Relaxed structures from a DFT study of interstitial F at the coincidence interface of Si-terminated CoSi2(111) with N-terminated WC-type TaN(0001)

They can include metastable forms and reference structures, such as a clean host or a free molecule. Learned potentials proposed many of the starting structures, and made any amorphous part.

A periodic cell (Co35FN48Si70Ta36), relaxed in r2SCAN with the first 45 atoms held:
190
Lattice="9.3964 3.255 0 -7.5171 6.51 0 -0.7754 0.2275 25.0582" pbc="T T T"
Ta 1.243 6.477 20.294
Ta -1.62 7.061 20.345
Ta -4.402 7.584 20.32
Ta 0.317 9.251 20.282
Ta 0.34 1.654 20.4
Ta -2.516 2.176 20.389
Ta 5.021 3.206 20.403
Ta 2.19 3.766 20.399
Ta -0.641 4.386 20.411
Ta -3.502 4.877 20.402
Ta -6.312 5.417 20.385
Ta 4.037 5.917 20.4
N -1.221 1.073 21.616
N 5.325 4.849 21.649
N 1.466 8.096 21.562
N -2.223 3.815 21.657
N -5.101 4.271 21.656
N -0.349 6.086 21.668
N -5.903 7.038 21.727
N -1.121 8.677 21.718
N 3.455 2.626 21.77
N 0.604 3.313 21.799
N 2.375 5.402 21.755
N -3.159 6.54 21.75
Si 0.085 7.573 22.545
Si -4.241 7.507 22.83
Si 1.646 4.193 22.98
Si -0.588 0.895 23.198
Si -2.207 4.074 23.346
Si 5.314 4.475 23.313
Si 3.679 7.435 23.266
Co -2.213 6.383 23.612
Co -6.064 6.495 23.664
Co 6.92 2.899 23.793
Co 3.489 3.047 23.754
Co 1.75 6.306 23.801
Co -0.223 3.015 23.899
Co -4.011 3.235 24.411
Si -0.274 5.268 24.539
Si -4.089 5.486 24.519
Si 1.522 8.485 24.531
Si -2.158 1.924 24.7
Si 1.625 2.029 24.684
Si 3.479 5.184 24.723
Si -2.314 8.387 24.719
Si 7.907 2.763 1.042
Si -1.405 6.043 0.98
Si -5.231 6.084 0.981
Si 2.322 6.064 1.026
Si 0.451 2.799 1.097
Si 4.186 2.806 1.085
Si 6.023 5.956 1.453
Co -3.323 4.939 1.691
Co 0.432 4.978 1.77
Co 2.304 8.243 1.754
Co -1.441 1.668 1.877
Co 2.324 1.693 1.856
Co 4.129 4.935 1.928
Co -1.483 8.186 1.86
Si 0.445 0.621 2.619
Si -1.428 3.889 2.603
Si 2.257 3.863 2.64
Si -3.348 7.097 2.602
Si 0.434 7.14 2.552
Si 4.141 7.168 2.616
Si 6.047 3.817 2.685
Si 2.267 1.723 4.147
Si -3.358 4.969 4.059
Si 0.402 4.967 4.091
Si 2.3 8.261 4.093
Si -1.5 1.701 4.167
Si 4.13 4.974 4.2
Si -1.491 8.247 4.15
Co 0.431 7.165 4.814
Co 0.383 0.661 4.922
Co -1.497 3.866 4.877
Co 2.239 3.875 4.937
Co -3.378 7.139 4.881
Co 4.181 7.176 4.902
Co 6.01 3.905 4.97
Si -1.459 6.061 5.468
Si 2.285 6.08 5.612
Si 0.363 2.814 5.737
Si 4.134 2.817 5.683
Si -5.272 6.085 5.671
Si 6.023 6.066 5.742
Si 0.391 9.327 5.651
Si -1.534 3.887 7.144
Si 0.418 7.21 7.072
Si -3.49 7.253 7.145
Si 0.311 0.714 7.217
Si 2.24 3.872 7.199
Si 6.005 3.946 7.247
Si 4.126 7.179 7.169
Co -1.542 6.181 7.683
Co 2.295 6.069 7.907
Co 4.108 2.856 8.032
Co -5.363 6.157 8.014
Co 0.353 9.317 7.965
Co -3.384 2.854 8.184
Co 0.297 2.892 8.154
Si -3.393 5.114 8.356
Si 0.334 5.119 8.357
Si -1.532 8.226 8.691
Si 2.158 8.176 8.719
Si 2.218 1.803 8.803
Si 4.095 4.991 8.805
Si -1.5 1.645 8.863
Si -1.531 5.974 9.908
Si -5.375 5.592 10.127
Si 4.279 2.851 10.244
Si 2.166 5.881 10.175
Si 0.311 9.076 10.205
Co -3.293 4.566 10.43
Si 5.983 5.614 10.416
Si 0.489 2.405 10.457
Co 0.185 4.627 10.465
Co -1.563 8.014 11.034
Co 2.084 7.944 11.089
Co -1.451 1.357 11.197
F -4.715 6.866 11.263
Co 3.947 4.879 11.361
Co 2.667 2.411 11.59
Si -1.618 3.662 11.621
Si 0.13 6.563 11.631
Si 4.304 7.089 11.648
Si -3.051 6.398 11.665
Si 6.062 3.62 12.018
Si 1.541 4.166 12.131
Si -7.422 6.576 12.33
N 1.628 8.224 13.143
N -1.289 8.726 13.114
N -1.2 1.03 13.178
N 5.296 4.727 13.163
N 2.428 5.282 13.21
N -0.281 6.034 13.246
N 3.366 2.638 13.33
N -2.111 3.781 13.272
N -5.006 4.286 13.29
N -3.156 6.463 13.326
N -6.074 7.047 13.295
N 0.644 3.285 13.367
Ta -2.512 2.137 14.517
Ta 4.067 5.886 14.523
Ta 1.283 6.534 14.521
Ta -1.568 7.061 14.536
Ta 0.289 9.194 14.526
Ta 0.294 1.66 14.613
Ta 4.952 3.192 14.564
Ta -0.617 4.373 14.581
Ta -3.441 4.826 14.562
Ta -6.244 5.385 14.583
Ta -4.432 7.55 14.554
Ta 2.2 3.762 14.672
N -1.276 1.079 16.027
N -2.195 3.773 16.027
N -5.013 4.294 16.027
N 5.314 4.856 16.022
N 2.51 5.418 16.042
N -0.31 5.977 16.017
N -3.143 6.483 16.022
N 1.564 8.128 16.018
N -1.267 8.664 16.018
N 3.433 2.674 16.07
N 0.608 3.259 16.088
N -5.981 7.04 16.055
Ta 1.244 6.5 17.439
Ta -1.583 7.039 17.443
Ta 0.3 9.215 17.433
Ta 0.294 1.623 17.487
Ta -2.521 2.162 17.465
Ta 5.002 3.24 17.471
Ta 2.182 3.785 17.501
Ta -0.646 4.336 17.483
Ta -3.461 4.86 17.47
Ta -6.274 5.406 17.463
Ta 4.066 5.947 17.47
Ta -4.402 7.571 17.462
N 1.553 8.128 18.849
N -1.258 1.1 18.887
N 3.444 2.7 18.909
N 0.611 3.266 18.929
N -2.212 3.802 18.923
N -5.04 4.319 18.915
N 5.315 4.86 18.916
N 2.497 5.403 18.895
N -0.338 5.971 18.875
N -3.154 6.488 18.887
N -5.976 7.037 18.903
N -1.264 8.669 18.871

A periodic cell (Co35FN48Si70Ta36), relaxed in r2SCAN with the first 45 atoms held:
190
Lattice="9.3964 3.255 0 -7.5171 6.51 0 -0.7754 0.2275 25.0582" pbc="T T T"
Ta 1.243 6.477 20.294
Ta -1.62 7.061 20.345
Ta -4.402 7.584 20.32
Ta 0.317 9.251 20.282
Ta 0.34 1.654 20.4
Ta -2.516 2.176 20.389
Ta 5.021 3.206 20.403
Ta 2.19 3.766 20.399
Ta -0.641 4.386 20.411
Ta -3.502 4.877 20.402
Ta -6.312 5.417 20.385
Ta 4.037 5.917 20.4
N -1.221 1.073 21.616
N 5.325 4.849 21.649
N 1.466 8.096 21.562
N -2.223 3.815 21.657
N -5.101 4.271 21.656
N -0.349 6.086 21.668
N -5.903 7.038 21.727
N -1.121 8.677 21.718
N 3.455 2.626 21.77
N 0.604 3.313 21.799
N 2.375 5.402 21.755
N -3.159 6.54 21.75
Si 0.085 7.573 22.545
Si -4.241 7.507 22.83
Si 1.646 4.193 22.98
Si -0.588 0.895 23.198
Si -2.207 4.074 23.346
Si 5.314 4.475 23.313
Si 3.679 7.435 23.266
Co -2.213 6.383 23.612
Co -6.064 6.495 23.664
Co 6.92 2.899 23.793
Co 3.489 3.047 23.754
Co 1.75 6.306 23.801
Co -0.223 3.015 23.899
Co -4.011 3.235 24.411
Si -0.274 5.268 24.539
Si -4.089 5.486 24.519
Si 1.522 8.485 24.531
Si -2.158 1.924 24.7
Si 1.625 2.029 24.684
Si 3.479 5.184 24.723
Si -2.314 8.387 24.719
Si -1.384 6.026 0.98
Si 2.342 6.046 1.03
Si -5.213 6.065 0.986
Si 0.412 9.255 1.043
Si 0.471 2.78 1.101
Si 4.206 2.789 1.088
Si 6.065 5.928 1.452
Co -3.295 4.913 1.688
Co 0.456 4.96 1.775
Co 2.326 8.221 1.759
Co -1.405 1.642 1.889
Co 2.349 1.674 1.855
Co 4.16 4.916 1.927
Co -1.457 8.165 1.862
Si 0.48 0.594 2.629
Si 2.288 3.841 2.642
Si -1.394 3.863 2.62
Si -3.318 7.068 2.597
Si 0.46 7.118 2.568
Si 4.176 7.146 2.611
Si 6.079 3.791 2.688
Si 2.32 1.679 4.147
Si -3.297 4.927 4.068
Si 0.451 4.93 4.103
Si 2.347 8.219 4.1
Si -1.44 1.66 4.179
Si 4.187 4.928 4.202
Si -1.436 8.198 4.156
Co 0.481 7.116 4.837
Co 0.444 0.617 4.934
Co -1.428 3.824 4.907
Co 2.298 3.828 4.938
Co -3.325 7.095 4.871
Co 4.233 7.133 4.891
Co 6.068 3.859 4.969
Si -1.414 6.029 5.524
Si 2.345 6.031 5.614
Si 4.197 2.761 5.694
Si -5.205 6.034 5.675
Si 6.08 6.023 5.735
Si 0.449 9.276 5.659
Si 0.44 2.759 5.758
Si 0.509 7.144 7.112
Si -3.357 7.159 7.135
Si 0.41 0.642 7.224
Si -1.427 3.789 7.184
Si 2.343 3.805 7.201
Si 6.085 3.869 7.244
Si 4.199 7.118 7.165
Co -1.418 6.067 7.758
Co 2.39 5.978 7.897
Co 4.21 2.764 8.043
Co -5.266 6.058 8.011
Co 0.447 9.27 7.963
Co -3.328 2.787 8.143
Co 0.433 2.776 8.209
Si -3.277 5.017 8.368
Si 0.446 5.016 8.416
Si -1.43 8.136 8.715
Si 2.264 8.062 8.746
Si -1.44 1.608 8.849
Si 2.355 1.746 8.845
Si 4.185 4.907 8.833
Si -1.474 5.851 10.016
Si -4.888 6.255 10.143
Si 2.261 5.786 10.179
Si 0.368 9.114 10.182
Si 4.36 2.751 10.282
Si 6.074 5.694 10.39
Si 0.534 2.327 10.5
Co 0.329 4.51 10.521
Co -3.397 4.707 10.506
Co -1.378 7.982 11.05
F -6.319 6.065 11.069
Co -1.423 1.363 11.194
Co 1.828 7.681 11.211
Co 2.745 1.857 11.437
Co 4.16 4.863 11.352
Si -1.616 3.708 11.598
Si -3.124 6.693 11.646
Si 4.242 7.078 11.615
Si 0.155 6.354 11.696
Si 6.087 3.624 11.996
Si 1.764 3.893 12.172
Si -7.497 6.669 12.399
N 5.297 4.753 13.137
N 1.601 8.294 13.115
N -1.277 8.738 13.109
N -1.248 1.086 13.219
N 3.28 2.674 13.24
N 2.432 5.244 13.213
N -2.123 3.794 13.257
N -5.04 4.303 13.254
N -0.314 5.99 13.298
N -3.149 6.46 13.313
N -6.078 7.096 13.27
N 0.64 3.279 13.388
Ta -2.533 2.156 14.521
Ta 4.933 3.204 14.532
Ta -3.46 4.844 14.537
Ta 4.054 5.898 14.499
Ta 1.272 6.535 14.51
Ta -1.584 7.074 14.536
Ta -4.448 7.576 14.527
Ta 0.269 9.21 14.545
Ta 0.284 1.673 14.636
Ta -0.631 4.364 14.588
Ta -6.255 5.401 14.563
Ta 2.177 3.776 14.693
N -1.29 1.089 16.038
N -2.212 3.784 16.025
N -5.028 4.306 16.011
N 5.295 4.863 16.012
N 2.5 5.432 16.039
N -0.319 5.982 16.015
N -3.153 6.493 16.009
N -5.982 7.049 16.048
N 1.556 8.135 16.006
N -1.283 8.677 16.011
N 3.427 2.678 16.06
N 0.6 3.262 16.105
Ta 1.237 6.507 17.436
Ta -1.59 7.045 17.441
Ta 0.291 9.221 17.435
Ta 0.288 1.627 17.494
Ta -2.532 2.169 17.465
Ta 4.994 3.247 17.462
Ta 2.177 3.791 17.506
Ta -0.656 4.342 17.486
Ta -3.469 4.868 17.462
Ta -6.281 5.413 17.456
Ta 4.058 5.956 17.464
Ta -4.405 7.576 17.455
N 1.55 8.131 18.847
N -1.264 1.103 18.889
N 3.441 2.702 18.907
N 0.606 3.269 18.932
N -2.219 3.806 18.922
N -5.044 4.324 18.91
N 5.309 4.863 18.914
N 2.494 5.408 18.894
N -0.342 5.975 18.874
N -3.158 6.491 18.884
N -5.978 7.039 18.901
N -1.27 8.673 18.869

A slab (Co35FN48Si70Ta36), relaxed in r2SCAN with the first 45 atoms held:
190
Lattice="9.3964 3.255 0 -7.5171 6.51 0 0 0 36.38" pbc="T T F"
Ta 7.834 2.741 13.385
Ta 1.243 6.477 13.397
Ta -1.62 7.061 13.447
Ta -4.402 7.584 13.423
Ta 0.34 1.654 13.502
Ta 5.021 3.206 13.506
Ta 2.19 3.766 13.502
Ta -0.641 4.386 13.514
Ta -3.502 4.877 13.504
Ta 6.88 5.431 13.491
Ta 4.037 5.917 13.502
Ta 3.084 8.672 13.487
N -1.221 1.073 14.719
N 1.466 8.096 14.665
N -2.223 3.815 14.759
N 5.325 4.849 14.752
N -0.349 6.086 14.77
N -5.903 7.038 14.83
N 4.295 7.526 14.759
N -1.121 8.677 14.821
N 3.455 2.626 14.873
N 0.604 3.313 14.901
N 2.375 5.402 14.858
N -3.159 6.54 14.853
Si 0.085 7.573 15.648
Si -4.241 7.507 15.932
Si 1.646 4.193 16.083
Si -0.588 0.895 16.301
Si -2.207 4.074 16.448
Si 5.314 4.475 16.415
Si 3.679 7.435 16.369
Co -2.213 6.383 16.715
Co -6.064 6.495 16.767
Co 6.92 2.899 16.895
Co 3.489 3.047 16.857
Co 1.75 6.306 16.904
Co -0.223 3.015 17.001
Co 5.385 6.49 17.513
Si -0.274 5.268 17.642
Si -4.089 5.486 17.621
Si 1.522 8.485 17.634
Si -2.158 1.924 17.802
Si 5.203 1.877 17.822
Si 1.625 2.029 17.787
Si 3.479 5.184 17.825
F 4.978 3.277 3.677
Ta 4.994 3.248 5.545
N -1.23 8.629 6.336
N 3.389 2.686 6.367
N 5.322 4.907 6.385
N 8.064 4.312 6.527
N 2.548 5.369 6.526
N -3.141 6.564 6.527
N 1.522 8.146 6.549
N 1.581 0.549 6.564
N 0.647 3.256 6.572
N -2.217 3.75 6.576
N -0.351 5.982 6.556
N 4.365 7.546 6.571
Ta 3.114 1.141 7.622
Ta 0.237 1.602 7.589
Ta 2.219 3.738 7.627
Ta -0.643 4.335 7.61
Ta -3.452 4.931 7.596
Ta 6.812 5.41 7.64
Ta 4.116 5.924 7.634
Ta 1.289 6.456 7.572
Ta -1.562 7.1 7.606
Ta 3.113 8.672 7.596
Ta 0.237 9.183 7.596
N 8.121 4.345 9.141
N 2.498 5.409 9.14
N -3.153 6.504 9.14
N 1.562 8.127 9.145
N -1.203 8.614 9.146
N 1.535 0.532 9.161
N 3.34 2.676 9.172
N 0.597 3.251 9.173
N -2.207 3.805 9.176
N 5.327 4.97 9.186
N -0.328 5.945 9.155
N 4.368 7.597 9.17
Ta 4.996 3.25 10.456
Ta 1.241 6.496 10.55
Ta 0.298 9.215 10.54
Ta 3.105 1.08 10.562
Ta 0.291 1.626 10.581
Ta 2.173 3.781 10.579
Ta -0.647 4.336 10.588
Ta -3.467 4.878 10.588
Ta 6.869 5.434 10.588
Ta 4.063 5.962 10.587
Ta -1.579 7.047 10.554
Ta 3.114 8.672 10.569
N 1.537 0.535 12.009
N -1.257 1.104 12.001
N 6.242 2.172 11.961
N 3.448 2.709 11.993
N 0.612 3.264 12.031
N -2.216 3.81 12.038
N 5.31 4.86 12.013
N 2.492 5.399 12.006
N -0.339 5.973 11.985
N -3.157 6.496 12.002
N 4.352 7.582 12.028
N 1.549 8.127 11.958
Si -2.168 6.248 19.148
Si 3.427 3.007 19.248
Si 7.143 2.965 19.21
Si -6 6.285 19.151
Si 1.558 6.266 19.192
Si -0.305 3.002 19.265
Si 5.276 6.14 19.613
Co -4.085 5.125 19.86
Co 1.534 8.434 19.932
Co 1.573 1.89 20.03
Co 5.276 1.867 20.04
Co -0.325 5.182 19.955
Co 3.375 5.13 20.095
Co 7.211 5.121 20.056
Si -0.3 0.807 20.793
Si -2.176 4.086 20.78
Si 1.505 4.055 20.814
Si -4.099 7.278 20.788
Si -0.329 7.331 20.776
Si 3.384 7.355 20.78
Si 5.3 4.004 20.85
Si 1.548 1.884 22.335
Si 5.3 1.874 22.345
Si -4.092 5.138 22.256
Si -0.333 5.155 22.299
Si 1.541 8.406 22.285
Si 3.411 5.133 22.377
Si 7.181 5.133 22.359
Co -0.335 0.795 23.084
Co 5.296 4.047 23.121
Co -2.218 4.065 23.064
Co 1.527 4.054 23.104
Co -4.096 7.283 23.075
Co -0.322 7.315 23.073
Co 3.425 7.327 23.066
Si -0.349 2.968 23.845
Si -5.979 6.224 23.843
Si -2.206 6.225 23.833
Si 1.548 6.231 23.842
Si 5.3 6.233 23.837
Si 3.41 2.949 23.85
Si 7.185 2.964 23.852
Si -0.337 0.792 25.389
Si -2.214 4.048 25.379
Si 1.542 4.045 25.4
Si 5.302 4.042 25.412
Si -4.093 7.301 25.384
Si -0.331 7.303 25.382
Si 3.423 7.306 25.38
Co -0.338 2.959 26.145
Co -5.973 6.218 26.143
Co -2.21 6.217 26.135
Co 1.547 6.217 26.142
Co 5.303 6.218 26.141
Co 3.419 2.956 26.151
Co 7.185 2.956 26.152
Si 1.542 1.873 26.936
Si 5.304 1.872 26.933
Si -4.09 5.131 26.919
Si -0.333 5.129 26.927
Si 3.424 5.129 26.928
Si 7.183 5.128 26.927
Si 1.549 8.383 26.932
Si -0.336 2.959 28.448
Si -5.974 6.216 28.447
Si -2.213 6.215 28.442
Si 1.546 6.214 28.446
Si 5.302 6.215 28.448
Si 3.422 2.958 28.45
Si 7.183 2.958 28.452
Co 1.542 1.872 29.222
Co 5.304 1.87 29.22
Co -4.092 5.129 29.204
Co -0.334 5.129 29.213
Co 3.426 5.127 29.215
Co 7.181 5.128 29.213
Co 1.546 8.381 29.218
Si -0.337 0.787 29.874
Si -2.213 4.044 29.863
Si 1.545 4.043 29.871
Si 5.303 4.04 29.871
Si -4.094 7.297 29.87
Si -0.334 7.297 29.872
Si 3.426 7.298 29.866

A slab (Co35N48Si70Ta36), relaxed in r2SCAN with the first 45 atoms held:
189
Lattice="9.3964 3.255 0 -7.5171 6.51 0 0 0 36.38" pbc="T T F"
Ta 7.834 2.741 13.385
Ta 1.243 6.477 13.397
Ta -1.62 7.061 13.447
Ta -4.402 7.584 13.423
Ta 0.34 1.654 13.502
Ta 5.021 3.206 13.506
Ta 2.19 3.766 13.502
Ta -0.641 4.386 13.514
Ta -3.502 4.877 13.504
Ta 6.88 5.431 13.491
Ta 4.037 5.917 13.502
Ta 3.084 8.672 13.487
N -1.221 1.073 14.719
N 1.466 8.096 14.665
N -2.223 3.815 14.759
N 5.325 4.849 14.752
N -0.349 6.086 14.77
N -5.903 7.038 14.83
N 4.295 7.526 14.759
N -1.121 8.677 14.821
N 3.455 2.626 14.873
N 0.604 3.313 14.901
N 2.375 5.402 14.858
N -3.159 6.54 14.853
Si 0.085 7.573 15.648
Si -4.241 7.507 15.932
Si 1.646 4.193 16.083
Si -0.588 0.895 16.301
Si -2.207 4.074 16.448
Si 5.314 4.475 16.415
Si 3.679 7.435 16.369
Co -2.213 6.383 16.715
Co -6.064 6.495 16.767
Co 6.92 2.899 16.895
Co 3.489 3.047 16.857
Co 1.75 6.306 16.904
Co -0.223 3.015 17.001
Co 5.385 6.49 17.513
Si -0.274 5.268 17.642
Si -4.089 5.486 17.621
Si 1.522 8.485 17.634
Si -2.158 1.924 17.802
Si 5.203 1.877 17.822
Si 1.625 2.029 17.787
Si 3.479 5.184 17.825
Ta 4.994 3.247 5.598
N 3.392 2.687 6.327
N 5.32 4.904 6.345
N -1.234 8.633 6.299
N 8.029 4.302 6.519
N 2.575 5.345 6.519
N -3.134 6.599 6.519
N 1.508 8.134 6.546
N 1.578 0.565 6.56
N 0.655 3.24 6.569
N -2.234 3.751 6.573
N -0.341 5.997 6.554
N 4.38 7.54 6.567
Ta 3.103 1.127 7.63
Ta 0.213 1.594 7.589
Ta 2.202 3.743 7.635
Ta -0.644 4.336 7.613
Ta -3.447 4.957 7.595
Ta 6.823 5.422 7.647
Ta 4.108 5.941 7.642
Ta 1.307 6.44 7.573
Ta -1.557 7.084 7.616
Ta 3.112 8.673 7.599
Ta 0.256 9.181 7.607
N 8.125 4.347 9.145
N 2.494 5.412 9.144
N -3.155 6.5 9.144
N 1.564 8.13 9.146
N -1.204 8.615 9.137
N 3.341 2.677 9.162
N 0.595 3.255 9.174
N -2.203 3.805 9.176
N 5.326 4.969 9.176
N -0.33 5.943 9.156
N -5.981 7.039 9.161
N 4.364 7.598 9.17
Ta 4.996 3.25 10.455
Ta 1.24 6.497 10.55
Ta 0.297 9.216 10.54
Ta 3.105 1.08 10.561
Ta 0.292 1.627 10.581
Ta 2.174 3.781 10.579
Ta -0.647 4.336 10.59
Ta -3.467 4.877 10.587
Ta 6.868 5.434 10.587
Ta 4.063 5.962 10.586
Ta -1.579 7.047 10.553
Ta 3.114 8.673 10.572
N 1.537 0.535 12.01
N -1.257 1.105 12
N 6.241 2.173 11.96
N 3.448 2.71 11.993
N 0.612 3.264 12.032
N -2.216 3.81 12.039
N 5.309 4.859 12.012
N 2.492 5.399 12.005
N -0.34 5.973 11.986
N -3.157 6.497 12.001
N 4.352 7.582 12.028
N 1.548 8.127 11.959
Si -2.169 6.251 19.149
Si 3.427 3.01 19.249
Si 7.142 2.967 19.21
Si -6 6.287 19.151
Si 1.558 6.269 19.192
Si -0.305 3.005 19.265
Si 5.275 6.144 19.614
Co -4.085 5.129 19.862
Co 1.533 8.437 19.932
Co 1.573 1.893 20.031
Co 5.275 1.871 20.04
Co -0.325 5.185 19.956
Co 3.374 5.134 20.095
Co 7.21 5.125 20.057
Si -0.3 0.811 20.794
Si -2.176 4.09 20.782
Si 1.505 4.058 20.815
Si -4.1 7.282 20.789
Si -0.33 7.335 20.777
Si 3.384 7.359 20.782
Si 5.299 4.007 20.851
Si 1.547 1.891 22.336
Si 5.299 1.88 22.346
Si -4.093 5.143 22.258
Si -0.334 5.161 22.299
Si 1.54 8.412 22.286
Si 3.41 5.14 22.378
Si 7.18 5.139 22.36
Co -0.336 0.802 23.085
Co -2.219 4.071 23.065
Co 1.526 4.06 23.105
Co 5.295 4.053 23.122
Co -4.097 7.289 23.076
Co -0.323 7.322 23.074
Co 3.424 7.334 23.067
Si -0.35 2.974 23.847
Si -5.98 6.231 23.845
Si -2.207 6.231 23.835
Si 1.547 6.238 23.844
Si 5.299 6.239 23.838
Si 3.409 2.956 23.852
Si 7.184 2.971 23.853
Si -0.338 0.8 25.391
Si -2.215 4.057 25.38
Si 1.541 4.054 25.402
Si 5.301 4.051 25.413
Si -4.094 7.31 25.386
Si -0.332 7.311 25.384
Si 3.422 7.315 25.382
Co -0.339 2.969 26.147
Co -5.974 6.227 26.145
Co -2.212 6.226 26.137
Co 1.545 6.227 26.145
Co 5.302 6.227 26.143
Co 3.418 2.965 26.152
Co 7.184 2.965 26.154
Si 1.541 1.882 26.938
Si 5.302 1.881 26.935
Si -4.092 5.14 26.921
Si -0.334 5.138 26.929
Si 3.423 5.138 26.93
Si 7.181 5.137 26.929
Si 1.548 8.392 26.934
Si -0.337 2.969 28.45
Si -5.975 6.225 28.449
Si -2.215 6.225 28.444
Si 1.545 6.223 28.448
Si 5.301 6.224 28.449
Si 3.421 2.967 28.452
Si 7.182 2.968 28.454
Co 1.541 1.882 29.224
Co 5.302 1.88 29.222
Co -4.093 5.139 29.206
Co -0.335 5.139 29.215
Co 3.424 5.137 29.217
Co 7.179 5.138 29.215
Co 1.545 8.391 29.22
Si -0.339 0.797 29.876
Si -2.215 4.054 29.865
Si 1.543 4.053 29.873
Si 5.302 4.05 29.873
Si -4.095 7.307 29.872
Si -0.335 7.307 29.874
Si 3.425 7.307 29.868

A slab (Co35FN48Si70Ta36), relaxed in r2SCAN with the first 45 atoms held:
190
Lattice="9.3964 3.255 0 -7.5171 6.51 0 0 0 36.38" pbc="T T F"
Ta 7.834 2.741 13.385
Ta 1.243 6.477 13.397
Ta -1.62 7.061 13.447
Ta -4.402 7.584 13.423
Ta 0.34 1.654 13.502
Ta 5.021 3.206 13.506
Ta 2.19 3.766 13.502
Ta -0.641 4.386 13.514
Ta -3.502 4.877 13.504
Ta 6.88 5.431 13.491
Ta 4.037 5.917 13.502
Ta 3.084 8.672 13.487
N -1.221 1.073 14.719
N 1.466 8.096 14.665
N -2.223 3.815 14.759
N 5.325 4.849 14.752
N -0.349 6.086 14.77
N -5.903 7.038 14.83
N 4.295 7.526 14.759
N -1.121 8.677 14.821
N 3.455 2.626 14.873
N 0.604 3.313 14.901
N 2.375 5.402 14.858
N -3.159 6.54 14.853
Si 0.085 7.573 15.648
Si -4.241 7.507 15.932
Si 1.646 4.193 16.083
Si -0.588 0.895 16.301
Si -2.207 4.074 16.448
Si 5.314 4.475 16.415
Si 3.679 7.435 16.369
Co -2.213 6.383 16.715
Co -6.064 6.495 16.767
Co 6.92 2.899 16.895
Co 3.489 3.047 16.857
Co 1.75 6.306 16.904
Co -0.223 3.015 17.001
Co 5.385 6.49 17.513
Si -0.274 5.268 17.642
Si -4.089 5.486 17.621
Si 1.522 8.485 17.634
Si -2.158 1.924 17.802
Si 5.203 1.877 17.822
Si 1.625 2.029 17.787
Si 3.479 5.184 17.825
N 1.542 0.548 6.512
N 6.242 2.172 6.504
N 3.427 2.716 6.516
N 0.609 3.262 6.521
N -2.211 3.803 6.524
N 8.124 4.349 6.513
N 5.307 4.886 6.523
N 2.492 5.427 6.514
N -0.333 5.969 6.507
N -3.156 6.51 6.512
N 4.364 7.598 6.519
N 1.545 8.142 6.5
Ta 3.112 1.078 7.578
Ta 0.295 1.626 7.587
Ta 7.812 2.709 7.564
Ta 4.995 3.249 7.584
Ta 2.178 3.792 7.587
Ta -0.644 4.336 7.591
Ta -3.465 4.875 7.592
Ta 6.874 5.423 7.594
Ta 4.058 5.961 7.593
Ta 1.237 6.503 7.567
Ta -1.587 7.045 7.571
Ta 3.113 8.674 7.578
N 1.546 0.539 9.144
N 6.243 2.166 9.133
N 3.429 2.708 9.148
N 8.127 4.347 9.144
N 2.493 5.413 9.145
N -0.334 5.957 9.137
N -3.154 6.499 9.143
N 1.551 8.132 9.128
N 0.609 3.253 9.154
N -2.212 3.794 9.157
N 5.308 4.878 9.156
N 4.368 7.585 9.152
Ta 7.815 2.714 10.536
Ta 1.236 6.502 10.54
Ta -1.587 7.046 10.549
Ta 3.113 1.078 10.553
Ta 0.297 1.63 10.57
Ta 4.996 3.251 10.568
Ta 2.177 3.79 10.571
Ta -0.647 4.336 10.576
Ta -3.468 4.873 10.576
Ta 6.873 5.427 10.578
Ta 4.056 5.958 10.577
Ta 3.114 8.673 10.558
N 1.54 0.534 12.001
N -1.255 1.105 11.99
N 6.249 2.165 11.976
N 3.439 2.707 12.006
N 0.612 3.267 12.024
N -2.214 3.808 12.03
N 5.311 4.867 12.024
N 2.49 5.401 11.996
N -0.342 5.971 11.979
N -3.158 6.495 11.992
N 4.35 7.582 12.02
N 1.55 8.13 11.952
Si 7.146 2.971 19.215
Si -5.998 6.292 19.157
Si -2.173 6.258 19.153
Si 1.56 6.277 19.195
Si -0.307 3.01 19.266
Si 3.43 3.017 19.254
Si 5.284 6.157 19.617
Co -4.087 5.14 19.866
Co -0.331 5.194 19.947
Co 1.537 8.443 19.936
Co 1.574 1.898 20.026
Co 5.275 1.878 20.041
Co 3.381 5.149 20.096
Co 7.216 5.129 20.057
Si -0.296 0.817 20.805
Si -2.179 4.099 20.783
Si 1.503 4.07 20.778
Si -4.1 7.29 20.799
Si -0.33 7.342 20.778
Si 3.389 7.37 20.806
Si 5.304 4.018 20.853
Si 1.551 1.901 22.327
Si 5.306 1.888 22.347
Si -4.09 5.157 22.266
Si -0.332 5.179 22.286
Si 1.548 8.431 22.288
Si 7.187 5.144 22.36
Si 3.427 5.174 22.379
Co -0.321 0.814 23.108
Co -2.209 4.08 23.065
Co 1.536 4.082 23.05
Co 5.301 4.069 23.128
Co -4.1 7.307 23.093
Co -0.313 7.335 23.081
Co 3.426 7.364 23.108
Si -0.342 2.996 23.845
Si -2.201 6.242 23.838
Si 3.42 2.982 23.851
Si 7.188 2.984 23.863
Si -5.972 6.247 23.92
Si 1.555 6.26 23.864
Si 5.309 6.259 23.867
Si 1.551 4.097 25.278
Si -0.352 0.82 25.389
Si -2.199 4.085 25.364
Si 5.316 4.073 25.403
Si -4.095 7.335 25.374
Si -0.321 7.325 25.378
Si 3.437 7.354 25.419
Co -2.246 6.266 26.14
Co -0.288 3.03 26.173
Co 3.385 3.03 26.182
Co 7.196 2.973 26.174
Co 1.555 6.19 26.208
Co 5.349 6.26 26.173
Co -5.978 6.267 26.304
Si 1.544 1.879 26.737
Si 5.29 1.901 26.918
Si -0.4 5.21 26.884
Si 3.512 5.215 26.913
Si 7.201 5.154 26.934
Si -4.085 5.149 26.984
Si 1.537 8.4 26.986
Co 1.553 3.934 27.769
Si 7.144 2.934 28.431
Si -0.452 2.991 28.443
Si 3.558 2.992 28.449
Si -2.19 6.198 28.407
Si 5.325 6.212 28.485
Si 1.553 6.313 28.479
Si -5.97 6.183 28.603
Co -0.283 5.105 29.186
Co 3.404 5.094 29.213
Co -2.16 1.893 29.283
Co 5.252 1.863 29.268
Co -4.092 5.106 29.311
Co 1.533 8.404 29.314
F 1.567 1.147 29.522
Si -2.196 4.091 29.869
Si 5.349 4.077 29.873
Si -0.365 7.289 29.857
Si 3.423 7.264 29.875
Si 8.616 3.798 30.21
Si 1.551 4.444 30.2
Si -3.651 7.02 30.2
